Relaxed structures from a DFT study of these cases:
- a 2-atom Ir cluster on monolayer WS2
- a single Ir adatom on monolayer WS2
- a 3-atom Ir cluster on monolayer WS2
- a 4-atom Ir cluster on monolayer WS2
- a 5-atom Ir cluster on monolayer WS2
- a 6-atom Ir cluster on monolayer WS2

They can include metastable forms and reference structures, such as a clean host or a free molecule. Learned potentials proposed many of the starting structures, and made any amorphous part.

A slab (IrS32W16, net moment 1 μB), relaxed in r2SCAN+rVV10:
49
Lattice="12.6804 0 0 6.3402 10.9816 0 0 0 21.6" pbc="T T F"
S 1.585 0.928 1.995
S 4.754 0.915 1.991
S 7.916 0.911 1.983
S 11.099 0.922 1.984
S 3.162 3.662 1.999
S 6.331 3.655 1.984
S 9.5 3.655 1.981
S 12.676 3.686 2.033
S 4.754 6.408 1.982
S 7.933 6.405 1.985
S 11.117 6.389 2.033
S 14.253 6.399 2.023
S 9.522 9.145 1.995
S 12.677 9.145 1.998
S 15.853 9.149 1.982
S 6.349 9.156 1.987
W 9.509 0.001 3.541
W 7.915 2.74 3.549
W 6.34 5.49 3.541
W 4.762 8.24 3.546
W 3.171 0 3.551
W 12.681 0.004 3.552
W 4.751 2.745 3.557
W 11.063 2.747 3.556
W 1.593 2.752 3.574
W 3.187 5.494 3.565
W 9.497 5.461 3.556
W 12.695 5.498 3.583
W 7.93 8.235 3.552
W 11.107 8.24 3.574
W 14.276 8.251 3.564
W 12.678 10.979 3.556
S 1.591 0.906 5.118
S 4.754 0.915 5.117
S 7.925 0.912 5.11
S 11.083 0.906 5.109
S 9.489 3.647 5.126
S 3.176 3.667 5.13
S 6.337 3.662 5.111
S 4.779 6.413 5.113
S 7.913 6.4 5.11
S 6.344 9.153 5.11
S 9.506 9.161 5.118
S 12.689 9.155 5.13
S 15.868 9.169 5.112
S 12.65 3.535 5.214
S 10.976 6.442 5.214
S 14.4 6.486 5.2
Ir 12.715 5.507 6.265

A slab (IrS32W16, net moment 1 μB), relaxed in PBEsol:
49
Lattice="12.5852 0 0 6.2926 10.8991 0 0 0 21.4378" pbc="T T F"
S 9.425 3.626 1.946
S 1.573 0.922 1.965
S 4.718 0.909 1.961
S 7.855 0.904 1.953
S 11.017 0.913 1.953
S 3.137 3.634 1.968
S 6.283 3.627 1.953
S 12.584 3.66 1.999
S 11.036 6.342 1.999
S 14.142 6.348 1.99
S 4.719 6.361 1.952
S 7.874 6.358 1.955
S 6.303 9.087 1.958
S 9.451 9.075 1.965
S 12.58 9.077 1.965
S 15.735 9.081 1.95
W 0.002 0.005 3.526
W 3.147 0 3.525
W 9.438 0.001 3.514
W 1.58 2.732 3.548
W 4.715 2.725 3.532
W 7.856 2.72 3.524
W 10.979 2.729 3.525
W 6.293 5.449 3.515
W 9.429 5.418 3.526
W 3.161 5.452 3.537
W 4.726 8.178 3.52
W 7.872 8.172 3.527
W 11.025 8.177 3.547
W 14.167 8.188 3.534
W 12.583 10.897 3.531
W 12.597 5.455 3.555
S 1.579 0.899 5.097
S 4.718 0.908 5.095
S 7.866 0.904 5.089
S 11 0.903 5.086
S 3.15 3.641 5.108
S 6.289 3.635 5.089
S 9.421 3.621 5.104
S 7.857 6.349 5.087
S 4.742 6.364 5.09
S 6.296 9.084 5.089
S 9.436 9.091 5.097
S 12.595 9.084 5.107
S 15.747 9.099 5.089
S 12.551 3.499 5.194
S 10.884 6.397 5.196
S 14.298 6.443 5.178
Ir 12.615 5.463 6.231

A slab (IrS32W16, net moment 1 μB), relaxed in rev-vdW-DF2:
49
Lattice="12.6932 0 0 6.3466 10.9926 0 0 0 21.6218" pbc="T T F"
S 1.586 0.929 1.986
S 4.758 0.916 1.981
S 7.924 0.912 1.973
S 11.111 0.921 1.975
S 3.164 3.665 1.989
S 6.337 3.659 1.974
S 9.507 3.657 1.968
S 12.691 3.69 2.022
S 4.76 6.415 1.974
S 7.942 6.412 1.977
S 11.13 6.397 2.023
S 14.265 6.404 2.014
S 6.356 9.165 1.98
S 9.531 9.153 1.986
S 12.689 9.155 1.986
S 15.87 9.158 1.972
W 9.519 0.001 3.544
W 6.347 5.495 3.545
W 0.001 0.005 3.557
W 3.174 0 3.554
W 4.756 2.748 3.56
W 7.923 2.743 3.553
W 1.594 2.756 3.579
W 11.073 2.752 3.556
W 3.189 5.499 3.568
W 9.509 5.464 3.558
W 12.706 5.502 3.587
W 4.767 8.248 3.551
W 7.939 8.242 3.557
W 11.12 8.248 3.577
W 14.289 8.259 3.565
W 12.691 10.991 3.559
S 1.593 0.906 5.136
S 4.759 0.916 5.133
S 7.932 0.912 5.126
S 11.094 0.91 5.125
S 3.179 3.671 5.146
S 6.343 3.665 5.127
S 9.499 3.651 5.142
S 4.784 6.418 5.13
S 7.923 6.404 5.126
S 6.351 9.162 5.128
S 9.517 9.17 5.135
S 12.703 9.164 5.146
S 15.882 9.178 5.128
S 12.66 3.53 5.233
S 10.979 6.452 5.234
S 14.421 6.498 5.217
Ir 12.724 5.51 6.287

A slab (Ir2S32W16), relaxed in r2SCAN+rVV10:
50
Lattice="12.6804 0 0 6.3402 10.9816 0 0 0 21.6" pbc="T T F"
S 9.482 3.677 1.819
S 7.91 0.925 1.946
S 11.09 0.938 1.928
S 12.658 3.653 1.928
S 11.079 6.414 1.945
S 1.579 0.919 1.967
S 4.741 0.915 1.966
S 3.161 3.661 1.968
S 6.337 3.657 1.953
S 4.756 6.405 1.968
S 7.927 6.41 1.953
S 14.263 6.412 1.963
S 6.335 9.159 1.968
S 9.504 9.163 1.966
S 12.67 9.157 1.973
S 15.844 9.15 1.963
W 8.005 2.779 3.449
W 11.006 2.797 3.43
W 9.521 5.404 3.449
W 3.161 0.005 3.54
W 6.321 0.015 3.532
W 9.509 0.025 3.508
W 12.664 0.019 3.519
W 4.746 2.724 3.53
W 14.241 2.75 3.519
W 6.363 5.477 3.524
W 12.657 5.479 3.508
W 15.845 5.489 3.527
W 11.073 8.246 3.532
W 14.256 8.242 3.53
W 17.434 8.242 3.527
W 7.94 8.255 3.53
S 11.048 1 5.046
S 12.584 3.659 5.046
S 1.56 0.93 5.089
S 4.749 0.916 5.108
S 7.947 0.958 5.079
S 6.374 3.647 5.07
S 3.148 3.661 5.086
S 4.757 6.404 5.079
S 7.953 6.383 5.07
S 11.069 6.365 5.079
S 14.247 6.399 5.079
S 6.329 9.17 5.086
S 9.507 9.157 5.108
S 12.671 9.156 5.092
S 15.847 9.171 5.08
Ir 8.227 2.911 6.204
Ir 9.518 5.146 6.204
S 9.946 3.409 7.468

A slab (Ir2S32W16, net moment 4 μB), relaxed in r2SCAN+rVV10:
50
Lattice="12.6804 0 0 6.3402 10.9816 0 0 0 21.6" pbc="T T F"
S 1.585 0.915 1.993
S 4.755 0.931 2.026
S 7.926 0.915 1.993
S 11.096 0.914 1.99
S 3.184 3.653 2.026
S 6.326 3.653 2.025
S 9.508 3.66 1.992
S 12.683 3.66 1.992
S 4.755 6.407 1.993
S 7.924 6.404 1.992
S 11.095 6.406 1.993
S 14.267 6.404 1.992
S 6.339 9.152 1.99
S 9.511 9.154 1.992
S 12.68 9.154 1.991
S 15.852 9.152 1.99
W -0.002 -0.001 3.556
W 9.512 -0.001 3.555
W 4.755 2.745 3.596
W 7.934 2.736 3.561
W 11.095 2.745 3.552
W 14.257 2.736 3.562
W 6.336 5.503 3.562
W 9.509 5.49 3.555
W 12.681 5.49 3.555
W 15.854 5.503 3.562
W 4.755 8.238 3.555
W 7.925 8.236 3.551
W 11.095 8.237 3.555
W 14.266 8.236 3.552
W 9.498 10.979 3.562
W 12.693 10.978 3.561
S 1.578 0.911 5.127
S 7.932 0.911 5.127
S 11.095 0.915 5.117
S 9.521 3.661 5.119
S 12.67 3.661 5.119
S 4.755 6.414 5.127
S 7.931 6.415 5.119
S 11.095 6.406 5.115
S 14.26 6.415 5.119
S 9.505 9.141 5.119
S 12.686 9.142 5.119
S 6.34 9.152 5.117
S 15.851 9.152 5.116
S 4.756 0.838 5.172
S 3.104 3.7 5.173
S 6.406 3.698 5.171
Ir 4.758 2.746 6.465
Ir 4.756 2.739 8.764

A slab (Ir2S32W16), relaxed in r2SCAN+rVV10:
50
Lattice="12.6804 0 0 6.3402 10.9816 0 0 0 21.6" pbc="T T F"
S 1.591 0.895 1.938
S 4.756 0.915 1.927
S 7.92 0.896 1.939
S 11.096 0.881 1.938
S 9.501 3.64 1.876
S 12.691 3.641 1.878
S 3.17 3.667 1.921
S 6.341 3.666 1.921
S 4.754 6.421 1.933
S 7.909 6.437 1.93
S 11.096 6.408 1.942
S 14.279 6.436 1.933
S 6.364 9.135 1.972
S 9.564 9.108 2.038
S 12.628 9.108 2.038
S 15.826 9.135 1.973
W 9.511 5.45 3.443
W 12.677 5.45 3.449
W 3.196 0.032 3.514
W 6.315 0.032 3.514
W 7.934 2.744 3.478
W 11.096 2.743 3.455
W 14.259 2.743 3.478
W 4.755 2.754 3.488
W 3.174 5.492 3.492
W 6.335 5.492 3.49
W 4.755 8.23 3.519
W 6.348 10.974 3.513
W 15.843 10.975 3.513
W 11.095 8.122 3.62
W 7.938 8.213 3.562
W 14.253 8.213 3.563
S 3.163 3.66 5.044
S 6.348 3.662 5.044
S 9.548 3.68 5.042
S 12.646 3.676 5.041
S 7.954 6.356 5.048
S 1.58 0.941 5.064
S 7.931 0.942 5.064
S 11.096 0.928 5.051
S 4.755 0.957 5.08
S 4.755 6.393 5.067
S 14.236 6.356 5.052
S 6.328 9.149 5.087
S 15.863 9.15 5.087
S 9.472 9.25 5.161
S 12.717 9.249 5.158
Ir 11.087 6.034 5.44
Ir 11.096 8.263 6.384
S 11.088 6.521 7.716

A slab (Ir2S32W16), relaxed in r2SCAN+rVV10:
50
Lattice="12.6804 0 0 6.3402 10.9816 0 0 0 21.6" pbc="T T F"
S 1.604 0.925 1.976
S 4.772 0.919 2.034
S 7.936 0.91 2.018
S 11.126 0.938 1.955
S 6.346 3.648 2.035
S 3.168 3.662 1.994
S 9.495 3.659 2.019
S 12.664 3.669 2.003
S 4.756 6.383 1.975
S 7.931 6.402 1.989
S 11.087 6.41 2.008
S 14.25 6.416 2.005
S 6.356 9.142 1.964
S 9.517 9.149 1.989
S 15.846 9.115 1.956
S 12.673 9.165 2.017
W 4.764 8.222 3.524
W 7.924 8.236 3.549
W 15.928 10.938 3.519
W 6.355 10.978 3.523
W 7.928 2.735 3.571
W 11.092 2.732 3.57
W 14.256 2.749 3.551
W 4.735 2.757 3.59
W 6.342 5.505 3.56
W 9.492 5.506 3.567
W 12.669 5.495 3.568
W 15.842 5.495 3.552
W 11.073 8.243 3.567
W 14.272 8.245 3.569
W 9.5 10.974 3.559
W 12.691 10.979 3.569
S 8.16 0.779 5.14
S 1.571 0.912 5.106
S 11.139 0.889 5.101
S 3.131 3.684 5.124
S 12.678 3.659 5.121
S 4.751 6.423 5.108
S 7.915 6.421 5.128
S 11.087 6.41 5.128
S 14.265 6.41 5.119
S 15.896 9.127 5.101
S 6.341 9.152 5.09
S 9.492 9.154 5.126
S 4.617 0.979 5.215
S 9.505 3.683 5.164
S 6.215 3.752 5.215
S 12.659 9.143 5.165
Ir 6.406 0.279 6.303
Ir 7.713 2.547 6.304

A slab (Ir2S32W16, net moment 2 μB), relaxed in r2SCAN+rVV10:
50
Lattice="12.6804 0 0 6.3402 10.9816 0 0 0 21.6" pbc="T T F"
S 1.572 0.911 1.998
S 4.761 0.916 1.986
S 7.928 0.917 1.993
S 11.099 0.912 1.999
S 3.163 3.656 1.988
S 6.343 3.659 1.987
S 9.509 3.665 1.999
S 12.677 3.659 1.997
S 4.748 6.402 1.983
S 7.925 6.412 2.016
S 11.085 6.396 1.998
S 14.258 6.402 1.988
S 6.345 9.148 2.016
S 9.5 9.145 2.039
S 12.684 9.156 1.986
S 15.851 9.154 1.987
W 4.756 2.748 3.547
W 14.268 8.236 3.547
W 3.174 0.029 3.565
W 6.343 0.002 3.555
W 12.678 0.004 3.575
W 7.924 2.746 3.557
W 11.093 2.744 3.559
W 14.262 2.741 3.559
W 6.322 5.485 3.552
W 9.513 5.487 3.575
W 12.675 5.489 3.559
W 15.844 5.487 3.55
W 7.905 8.225 3.569
W 11.122 8.225 3.565
W 17.422 8.223 3.552
W 15.85 10.98 3.557
S 1.585 0.919 5.133
S 4.766 0.935 5.12
S 7.926 0.915 5.118
S 11.086 0.922 5.126
S 9.511 3.649 5.126
S 3.17 3.66 5.114
S 6.334 3.656 5.115
S 12.68 3.66 5.121
S 4.744 6.399 5.119
S 11.099 6.404 5.133
S 14.265 6.406 5.114
S 15.843 9.148 5.115
S 12.703 9.15 5.12
S 7.907 6.331 5.175
S 6.267 9.173 5.175
S 9.67 9.243 5.169
Ir 8.06 8.314 6.321
Ir 10.041 9.456 7.265

A slab (Ir2S32W16), relaxed in r2SCAN+rVV10:
50
Lattice="12.6804 0 0 6.3402 10.9816 0 0 0 21.6" pbc="T T F"
S 1.591 0.889 1.977
S 4.74 0.933 2.015
S 7.898 0.931 1.985
S 11.094 0.908 1.961
S 3.163 3.664 2.021
S 6.317 3.665 2.015
S 9.479 3.678 1.992
S 12.658 3.67 1.999
S 4.781 6.413 1.977
S 7.95 6.397 2.017
S 14.246 6.42 1.999
S 6.362 9.139 1.986
S 9.531 9.134 2.017
S 12.65 9.169 1.992
S 15.856 9.157 1.961
S 11.13 6.385 2.05
W 9.503 0.004 3.522
W 11.049 2.728 3.531
W 14.232 2.71 3.543
W 15.864 5.537 3.543
W 4.764 8.239 3.538
W 14.258 8.285 3.531
W 6.343 10.972 3.539
W 6.328 0.012 3.565
W 4.746 2.751 3.601
W 7.908 2.75 3.564
W 6.344 5.498 3.568
W 9.522 5.466 3.59
W 12.727 5.463 3.576
W 7.938 8.229 3.57
W 11.122 8.238 3.589
W 9.506 10.975 3.568
S 1.576 0.896 5.119
S 4.742 0.914 5.142
S 7.927 0.914 5.112
S 11.077 0.891 5.09
S 9.499 3.636 5.132
S 3.092 3.706 5.11
S 6.335 3.672 5.143
S 4.768 6.424 5.119
S 7.932 6.404 5.138
S 9.516 9.147 5.138
S 6.338 9.153 5.111
S 12.697 9.172 5.132
S 15.862 9.179 5.09
S 12.629 3.458 5.163
S 11.129 6.386 5.192
S 14.416 6.552 5.164
Ir 13.049 5.279 6.306
Ir 2.422 4.092 7.075

A slab (Ir2S32W16, net moment 2 μB), relaxed in PBEsol:
50
Lattice="12.5852 0 0 6.2926 10.8991 0 0 0 21.4378" pbc="T T F"
S 1.556 0.905 1.962
S 4.727 0.91 1.951
S 7.87 0.911 1.963
S 11.016 0.904 1.969
S 3.139 3.629 1.956
S 6.296 3.634 1.957
S 9.437 3.638 1.969
S 12.581 3.631 1.965
S 11.001 6.345 1.962
S 4.713 6.354 1.952
S 7.863 6.367 1.988
S 14.151 6.353 1.956
S 6.299 9.075 1.988
S 9.426 9.075 2.005
S 12.591 9.088 1.951
S 15.735 9.085 1.957
W 3.149 0.032 3.532
W 6.295 0.001 3.527
W 12.585 0.003 3.549
W 4.721 2.726 3.518
W 7.864 2.726 3.532
W 11.01 2.724 3.532
W 14.155 2.72 3.531
W 6.273 5.446 3.528
W 9.442 5.448 3.549
W 12.58 5.449 3.531
W 15.725 5.446 3.524
W 7.848 8.164 3.548
W 11.041 8.161 3.532
W 14.16 8.174 3.518
W 17.292 8.159 3.528
W 15.732 10.897 3.532
S 1.576 0.911 5.111
S 4.728 0.924 5.099
S 7.864 0.907 5.096
S 11.003 0.915 5.104
S 3.146 3.631 5.091
S 6.284 3.627 5.094
S 9.44 3.622 5.104
S 12.585 3.633 5.098
S 4.706 6.35 5.1
S 11.016 6.359 5.111
S 14.157 6.358 5.091
S 12.603 9.082 5.099
S 15.722 9.078 5.094
S 9.613 9.183 5.133
S 7.847 6.276 5.161
S 6.212 9.107 5.161
Ir 8.006 8.255 6.291
Ir 9.987 9.398 7.217

A slab (Ir2S32W16, net moment 2 μB), relaxed in rev-vdW-DF2:
50
Lattice="12.6932 0 0 6.3466 10.9926 0 0 0 21.6218" pbc="T T F"
S 1.572 0.914 1.986
S 4.766 0.917 1.975
S 7.937 0.918 1.986
S 11.11 0.913 1.99
S 3.165 3.658 1.976
S 6.351 3.663 1.976
S 9.519 3.669 1.99
S 12.688 3.661 1.987
S 4.751 6.407 1.969
S 7.932 6.425 2.009
S 11.097 6.401 1.986
S 14.271 6.408 1.976
S 6.356 9.153 2.009
S 9.507 9.153 2.034
S 12.697 9.165 1.975
S 15.868 9.165 1.976
W 4.761 2.751 3.548
W 14.283 8.244 3.548
W 3.175 0.032 3.568
W 6.349 0.001 3.559
W 12.693 0.004 3.578
W 7.932 2.75 3.562
W 11.104 2.747 3.564
W 14.276 2.745 3.562
W 6.327 5.492 3.553
W 9.523 5.495 3.578
W 12.688 5.495 3.561
W 15.859 5.492 3.551
W 7.913 8.233 3.584
W 11.135 8.23 3.568
W 17.44 8.229 3.553
W 15.867 10.991 3.562
S 4.77 0.938 5.137
S 7.933 0.916 5.135
S 11.099 0.922 5.143
S 3.173 3.664 5.129
S 6.338 3.661 5.131
S 9.521 3.654 5.144
S 12.693 3.664 5.137
S 4.746 6.404 5.134
S 14.28 6.412 5.129
S 12.717 9.159 5.137
S 15.859 9.154 5.131
S 1.587 0.922 5.151
S 7.913 6.326 5.197
S 11.112 6.41 5.151
S 6.262 9.186 5.197
S 9.692 9.26 5.182
Ir 8.07 8.323 6.349
Ir 10.058 9.47 7.294

A slab (Ir2S32W16, net moment 4 μB), relaxed in PBEsol:
50
Lattice="12.5852 0 0 6.2926 10.8991 0 0 0 21.4378" pbc="T T F"
S 1.574 0.908 1.96
S 4.719 0.929 1.999
S 7.865 0.909 1.961
S 11.012 0.907 1.956
S 3.164 3.622 1.999
S 6.275 3.623 1.999
S 9.435 3.632 1.959
S 12.589 3.632 1.959
S 4.72 6.357 1.962
S 7.863 6.355 1.959
S 11.012 6.358 1.96
S 14.161 6.355 1.96
S 6.291 9.083 1.956
S 9.44 9.087 1.959
S 12.585 9.086 1.96
S 15.732 9.083 1.957
W 7.874 2.715 3.536
W 11.012 2.724 3.522
W 14.15 2.715 3.535
W 9.438 5.449 3.526
W 12.586 5.449 3.526
W 6.289 5.462 3.537
W 15.736 5.461 3.537
W 4.719 8.176 3.527
W 7.865 8.175 3.522
W 11.012 8.175 3.526
W 14.159 8.175 3.523
W 6.291 10.898 3.526
W 9.426 10.897 3.536
W 12.598 10.897 3.536
W 15.733 10.898 3.527
W 4.72 2.725 3.578
S 1.564 0.903 5.105
S 7.874 0.903 5.105
S 11.012 0.908 5.092
S 9.452 3.634 5.096
S 12.573 3.634 5.095
S 4.719 6.367 5.105
S 7.873 6.369 5.096
S 11.012 6.358 5.091
S 14.151 6.368 5.096
S 6.293 9.083 5.092
S 9.434 9.071 5.096
S 12.59 9.072 5.096
S 15.732 9.083 5.093
S 4.718 0.825 5.155
S 3.073 3.674 5.156
S 6.369 3.676 5.157
Ir 4.72 2.724 6.44
Ir 4.727 2.729 8.735

A slab (Ir2S32W16, net moment 4 μB), relaxed in rev-vdW-DF2:
50
Lattice="12.6932 0 0 6.3466 10.9926 0 0 0 21.6218" pbc="T T F"
S 1.587 0.916 1.983
S 4.76 0.935 2.02
S 7.933 0.916 1.983
S 11.107 0.915 1.98
S 3.19 3.655 2.02
S 6.33 3.655 2.02
S 9.517 3.663 1.982
S 12.697 3.663 1.982
S 4.76 6.413 1.982
S 7.931 6.41 1.981
S 11.107 6.412 1.983
S 14.282 6.41 1.981
S 6.346 9.162 1.979
S 9.521 9.164 1.981
S 12.692 9.164 1.981
S 15.867 9.162 1.979
W 9.522 -0.001 3.558
W 12.691 -0.001 3.558
W 4.76 2.748 3.607
W 7.942 2.739 3.566
W 11.107 2.748 3.554
W 14.271 2.739 3.566
W 6.342 5.51 3.565
W 9.519 5.496 3.558
W 12.694 5.496 3.558
W 15.871 5.51 3.565
W 7.933 8.245 3.554
W 11.107 8.246 3.558
W 14.281 8.245 3.554
W 17.453 8.247 3.557
W 9.507 10.989 3.566
W 12.706 10.989 3.566
S 1.579 0.911 5.144
S 7.941 0.911 5.144
S 11.107 0.916 5.132
S 9.532 3.665 5.136
S 12.681 3.665 5.136
S 4.76 6.422 5.143
S 7.939 6.422 5.135
S 11.107 6.412 5.131
S 14.274 6.422 5.135
S 9.514 9.149 5.135
S 12.699 9.149 5.135
S 6.346 9.161 5.131
S 15.867 9.161 5.131
S 4.76 0.829 5.193
S 3.102 3.707 5.191
S 6.418 3.707 5.191
Ir 4.76 2.749 6.505
Ir 4.762 2.739 8.814

A slab (Ir3S32W16, net moment 1 μB), relaxed in r2SCAN+rVV10:
51
Lattice="12.6804 0 0 6.3402 10.9816 0 0 0 21.6" pbc="T T F"
S 1.568 0.919 1.986
S 4.759 0.909 1.977
S 7.928 0.912 2.003
S 11.079 0.928 2.012
S 3.143 3.669 1.99
S 6.326 3.666 2.014
S 9.498 3.651 2.02
S 12.659 3.661 2.005
S 4.77 6.38 2.034
S 7.92 6.414 1.989
S 11.126 6.416 1.975
S 14.288 6.401 2.012
S 15.865 9.14 2.019
S 6.302 9.169 1.979
S 9.535 9.165 1.962
S 12.707 9.152 1.997
W 3.168 0.002 3.535
W 4.705 2.732 3.537
W 9.54 5.514 3.542
W 11.108 8.241 3.543
W 7.929 8.293 3.514
W 6.341 -0.001 3.559
W 12.667 0.005 3.556
W 7.911 2.731 3.579
W 11.08 2.747 3.585
W 14.247 2.743 3.558
W 3.172 5.461 3.583
W 6.361 5.48 3.558
W 12.687 5.493 3.558
W 4.771 8.229 3.585
W 14.277 8.23 3.574
W 15.849 10.978 3.573
S 1.582 0.911 5.11
S 4.736 0.902 5.105
S 7.926 0.896 5.137
S 11.093 0.915 5.138
S 3.148 3.634 5.132
S 12.675 3.664 5.132
S 11.114 6.422 5.109
S 14.267 6.4 5.134
S 8.042 6.537 5.063
S 6.357 9.165 5.117
S 9.519 9.159 5.105
S 12.682 9.152 5.119
S 15.857 9.15 5.137
S 6.281 3.498 5.174
S 9.471 3.699 5.173
S 4.756 6.398 5.198
Ir 6.638 5.39 6.302
Ir 8.586 6.925 7.148
Ir 8.837 4.512 7.154

A slab (Ir3S32W16, net moment 1 μB), relaxed in r2SCAN+rVV10:
51
Lattice="12.6804 0 0 6.3402 10.9816 0 0 0 21.6" pbc="T T F"
S 1.582 0.913 1.992
S 4.754 0.919 2.025
S 7.932 0.916 1.987
S 11.098 0.92 1.993
S 3.173 3.657 2.025
S 6.336 3.658 2.026
S 9.512 3.663 1.999
S 12.676 3.663 1.997
S 4.759 6.411 1.987
S 7.928 6.407 1.999
S 11.092 6.404 2.005
S 14.257 6.408 1.99
S 9.51 9.146 1.997
S 12.678 9.143 1.99
S 6.345 9.151 1.993
S 15.85 9.151 1.989
W 4.755 2.745 3.591
W 7.94 2.734 3.561
W 11.096 2.748 3.563
W 14.248 2.736 3.56
W 6.338 5.509 3.561
W 9.508 5.489 3.568
W 12.682 5.491 3.564
W 15.849 5.516 3.551
W 7.927 8.235 3.563
W 11.096 8.237 3.564
W 14.263 8.235 3.555
W 17.437 8.241 3.553
W 9.493 10.971 3.56
W 12.702 10.967 3.551
W 15.855 10.98 3.553
W 19.019 10.98 3.557
S 1.574 0.908 5.128
S 4.766 0.861 5.13
S 7.938 0.902 5.123
S 11.095 0.911 5.121
S 3.129 3.697 5.13
S 6.372 3.679 5.135
S 9.514 3.659 5.131
S 12.676 3.662 5.13
S 4.75 6.423 5.123
S 7.926 6.41 5.131
S 11.096 6.407 5.126
S 14.265 6.413 5.124
S 9.509 9.147 5.13
S 12.686 9.147 5.124
S 6.336 9.153 5.121
S 15.853 9.153 5.116
Ir 4.76 1.297 7.246
Ir 3.503 3.474 7.246
Ir 5.888 3.399 7.268

A slab (Ir3S32W16, net moment 1 μB), relaxed in r2SCAN+rVV10:
51
Lattice="12.6804 0 0 6.3402 10.9816 0 0 0 21.6" pbc="T T F"
S 1.585 0.919 1.998
S 4.721 0.926 1.984
S 7.925 0.913 1.964
S 11.13 0.926 1.983
S 3.162 3.667 2.013
S 6.305 3.683 1.98
S 9.546 3.684 1.979
S 12.689 3.667 2.013
S 4.75 6.408 2.004
S 7.925 6.409 1.996
S 11.101 6.408 2.004
S 14.265 6.412 2.021
S 6.349 9.144 1.997
S 9.501 9.144 1.997
S 12.675 9.125 1.998
S 15.856 9.125 1.997
W 7.927 2.822 3.493
W 12.609 10.956 3.504
W 15.923 10.956 3.503
W 1.585 2.743 3.576
W 4.743 2.748 3.579
W 11.108 2.748 3.578
W 3.172 5.495 3.579
W 6.339 5.502 3.562
W 9.512 5.502 3.561
W 12.679 5.495 3.579
W 4.775 8.233 3.567
W 7.925 8.231 3.568
W 11.075 8.233 3.567
W 14.265 8.238 3.597
W 6.355 10.969 3.56
W 9.495 10.968 3.56
S 7.925 0.9 4.831
S 1.585 0.906 5.132
S 3.162 3.666 5.14
S 12.689 3.666 5.14
S 4.764 6.408 5.136
S 7.925 6.405 5.132
S 11.086 6.408 5.136
S 14.266 6.398 5.145
S 6.35 9.148 5.134
S 9.5 9.148 5.134
S 4.682 0.936 5.194
S 11.166 0.936 5.192
S 6.324 3.679 5.15
S 9.527 3.68 5.151
S 12.66 9.096 5.195
S 15.869 9.099 5.191
Ir 6.559 0.138 6.316
Ir 9.288 0.141 6.321
Ir 7.926 2.442 6.398

A slab (Ir3S32W16, net moment 3 μB), relaxed in r2SCAN+rVV10:
51
Lattice="12.6804 0 0 6.3402 10.9816 0 0 0 21.6" pbc="T T F"
S 1.592 0.904 2
S 4.742 0.912 2.023
S 7.918 0.88 1.962
S 11.105 0.909 1.976
S 3.167 3.66 2.006
S 6.334 3.664 1.991
S 9.537 3.684 1.961
S 12.689 3.666 1.98
S 4.753 6.409 2.006
S 7.921 6.419 2.023
S 11.087 6.419 2.008
S 14.263 6.407 1.992
S 15.85 9.142 1.98
S 6.353 9.151 2
S 9.502 9.156 2.026
S 12.665 9.152 2.008
W 7.985 2.711 3.506
W 11.104 2.747 3.535
W 15.853 10.974 3.535
W -0.001 0.001 3.559
W 3.16 0.005 3.589
W 6.34 0 3.572
W 4.738 2.734 3.555
W 14.251 2.733 3.554
W 6.341 5.511 3.555
W 9.51 5.491 3.572
W 12.678 5.491 3.556
W 15.844 5.495 3.565
W 7.916 8.243 3.589
W 11.09 8.239 3.582
W 14.265 8.238 3.556
W 17.439 8.255 3.554
S 6.445 3.6 4.999
S 1.566 0.92 5.137
S 7.948 0.909 5.103
S 11.089 0.919 5.103
S 9.528 3.644 5.103
S 12.67 3.657 5.113
S 11.102 6.399 5.132
S 14.251 6.414 5.12
S 12.69 9.148 5.132
S 6.326 9.165 5.137
S 15.849 9.162 5.113
S 4.762 0.877 5.219
S 3.094 3.684 5.17
S 7.962 6.419 5.219
S 4.697 6.46 5.17
S 9.506 9.154 5.154
Ir 4.916 2.923 6.419
Ir 6.267 5.263 6.419
Ir 5.595 4.091 8.432

A slab (Ir3S32W16, net moment 1 μB), relaxed in PBEsol:
51
Lattice="12.5852 0 0 6.2926 10.8991 0 0 0 21.4378" pbc="T T F"
S 1.571 0.907 1.96
S 4.72 0.914 1.996
S 7.871 0.91 1.956
S 11.014 0.913 1.961
S 3.151 3.63 1.996
S 6.288 3.63 1.998
S 9.44 3.635 1.968
S 12.581 3.635 1.965
S 4.723 6.361 1.956
S 7.868 6.358 1.968
S 11.009 6.356 1.973
S 14.151 6.359 1.959
S 6.298 9.082 1.961
S 9.438 9.078 1.965
S 12.582 9.076 1.959
S 15.731 9.082 1.957
W -0.002 -0.001 3.529
W 7.88 2.712 3.536
W 11.012 2.727 3.534
W 14.141 2.715 3.534
W 9.436 5.448 3.54
W 12.587 5.449 3.536
W 6.289 5.468 3.536
W 15.731 5.475 3.527
W 7.867 8.174 3.534
W 11.012 8.176 3.536
W 14.156 8.173 3.526
W 17.306 8.179 3.526
W 9.422 10.889 3.534
W 12.607 10.886 3.527
W 15.736 10.898 3.526
W 4.72 2.725 3.567
S 1.563 0.902 5.106
S 4.728 0.853 5.11
S 7.879 0.895 5.103
S 11.012 0.904 5.097
S 9.444 3.631 5.107
S 12.58 3.634 5.107
S 3.103 3.668 5.11
S 6.326 3.652 5.118
S 4.715 6.375 5.103
S 7.867 6.363 5.107
S 11.014 6.359 5.102
S 14.156 6.365 5.101
S 6.289 9.085 5.097
S 9.437 9.078 5.107
S 12.591 9.077 5.101
S 15.733 9.084 5.092
Ir 4.704 1.291 7.221
Ir 3.47 3.429 7.221
Ir 5.85 3.378 7.242
